Relaxed crystal structures

TaNb2Si2 (P4/mbm), relaxed in r2SCAN:
{"group": "P4/mbm", "cell": {"a": 6.711, "c": 3.499}, "sites": [["Ta", "2a", 0, 0, 0], ["Nb", "4h", 0.1721, 0.6721, 0.5], ["Si", "4g", 0.3726, 0.8726, 0]]}

Sc2TcSi2 (P4/mbm), relaxed in r2SCAN:
{"group": "P4/mbm", "cell": {"a": 6.544, "c": 3.887}, "sites": [["Sc", "4g", 0.1758, 0.6758, 0], ["Tc", "2b", 0, 0, 0.5], ["Si", "4h", 0.3707, 0.8707, 0.5]]}

Zr2TcSi2 (P4/mbm), relaxed in r2SCAN:
{"group": "P4/mbm", "cell": {"a": 6.536, "c": 3.929}, "sites": [["Tc", "2a", 0, 0, 0], ["Zr", "4h", 0.1734, 0.6734, 0.5], ["Si", "4g", 0.369, 0.869, 0]]}

LiNd2Si2 (P4/mbm), relaxed in r2SCAN:
{"group": "P4/mbm", "cell": {"a": 7.501, "c": 4.251}, "sites": [["Li", "2a", 0, 0, 0], ["Nd", "4h", 0.1805, 0.6805, 0.5], ["Si", "4g", 0.3868, 0.8868, 0]]}

Pr2HoSi2 (P4/mbm), relaxed in r2SCAN:
{"group": "P4/mbm", "cell": {"a": 7.627, "c": 4.457}, "sites": [["Pr", "4g", 0.1773, 0.6773, 0], ["Ho", "2b", 0, 0, 0.5], ["Si", "4h", 0.3861, 0.8861, 0.5]]}

ScNb2Si2 (P4/mbm), relaxed in r2SCAN:
{"group": "P4/mbm", "cell": {"a": 6.898, "c": 3.455}, "sites": [["Sc", "2a", 0, 0, 0], ["Nb", "4h", 0.169, 0.669, 0.5], ["Si", "4g", 0.3754, 0.8754, 0]]}
